Relaxed crystal structures

LiPdPb4 (I4/mcm), relaxed in r2SCAN+rVV10:
{"group": "I4/mcm", "cell": {"a": 6.937, "c": 12.138}, "sites": [["Li", "4c", 0, 0, 0], ["Pd", "4a", 0, 0, 0.25], ["Pb", "16l", 0.1633, 0.6633, 0.1365]]}

LiRuSn4 (I4/mcm), relaxed in r2SCAN+rVV10:
{"group": "I4/mcm", "cell": {"a": 6.643, "c": 11.1}, "sites": [["Li", "4c", 0, 0, 0], ["Ru", "4a", 0, 0, 0.25], ["Sn", "16l", 0.1595, 0.6595, 0.1375]]}

LiPdSn4 (I4/mcm), relaxed in r2SCAN+rVV10:
{"group": "I4/mcm", "cell": {"a": 6.638, "c": 11.767}, "sites": [["Li", "4c", 0, 0, 0], ["Pd", "4a", 0, 0, 0.25], ["Sn", "16l", 0.1599, 0.6599, 0.134]]}

LiRhIn4 (I4/mcm), relaxed in r2SCAN+rVV10:
{"group": "I4/mcm", "cell": {"a": 6.508, "c": 11.555}, "sites": [["Li", "4c", 0, 0, 0], ["Rh", "4a", 0, 0, 0.25], ["In", "16l", 0.1768, 0.6768, 0.1324]]}

LiIrSn4 (I4/mcm), relaxed in r2SCAN+rVV10:
{"group": "I4/mcm", "cell": {"a": 6.586, "c": 11.354}, "sites": [["Li", "4c", 0, 0, 0], ["Ir", "4a", 0, 0, 0.25], ["Sn", "16l", 0.1579, 0.6579, 0.1343]]}

LiRhGe4 (I4/mcm), relaxed in r2SCAN+rVV10:
{"group": "I4/mcm", "cell": {"a": 6.078, "c": 10.192}, "sites": [["Li", "4c", 0, 0, 0], ["Rh", "4a", 0, 0, 0.25], ["Ge", "16l", 0.1502, 0.6502, 0.1341]]}

LiPdIn4 (I4/mcm), relaxed in r2SCAN+rVV10:
{"group": "I4/mcm", "cell": {"a": 6.641, "c": 11.33}, "sites": [["Li", "4c", 0, 0, 0], ["Pd", "4a", 0, 0, 0.25], ["In", "16l", 0.1649, 0.6649, 0.1337]]}

LiCoSn4 (I4/mcm), relaxed in r2SCAN+rVV10:
{"group": "I4/mcm", "cell": {"a": 6.445, "c": 11.441}, "sites": [["Li", "4c", 0, 0, 0], ["Co", "4a", 0, 0, 0.25], ["Sn", "16l", 0.1641, 0.6641, 0.1366]]}

LiCoSn4 (I4/mcm), relaxed in PBEsol:
{"group": "I4/mcm", "cell": {"a": 6.422, "c": 11.423}, "sites": [["Li", "4c", 0, 0, 0], ["Co", "4a", 0, 0, 0.25], ["Sn", "16l", 0.1646, 0.6646, 0.137]]}

LiRhSn4 (I4/mcm), relaxed in r2SCAN+rVV10:
{"group": "I4/mcm", "cell": {"a": 6.604, "c": 11.354}, "sites": [["Li", "4c", 0, 0, 0], ["Rh", "4a", 0, 0, 0.25], ["Sn", "16l", 0.1594, 0.6594, 0.1357]]}

LiNiIn4 (I4/mcm), relaxed in r2SCAN+rVV10:
{"group": "I4/mcm", "cell": {"a": 6.346, "c": 11.705}, "sites": [["Li", "4c", 0, 0, 0], ["Ni", "4a", 0, 0, 0.25], ["In", "16l", 0.183, 0.683, 0.1327]]}

LiTcSn4 (I4/mcm), relaxed in r2SCAN+rVV10:
{"group": "I4/mcm", "cell": {"a": 6.713, "c": 11.134}, "sites": [["Li", "4c", 0, 0, 0], ["Tc", "4a", 0, 0, 0.25], ["Sn", "16l", 0.1593, 0.6593, 0.1396]]}

LiPtIn4 (I4/mcm), relaxed in r2SCAN+rVV10:
{"group": "I4/mcm", "cell": {"a": 6.648, "c": 11.277}, "sites": [["Li", "4c", 0, 0, 0], ["Pt", "4a", 0, 0, 0.25], ["In", "16l", 0.1639, 0.6639, 0.1334]]}

LiIrGe4 (I4/mcm), relaxed in r2SCAN+rVV10:
{"group": "I4/mcm", "cell": {"a": 6.048, "c": 10.24}, "sites": [["Li", "4c", 0, 0, 0], ["Ir", "4a", 0, 0, 0.25], ["Ge", "16l", 0.1487, 0.6487, 0.1318]]}
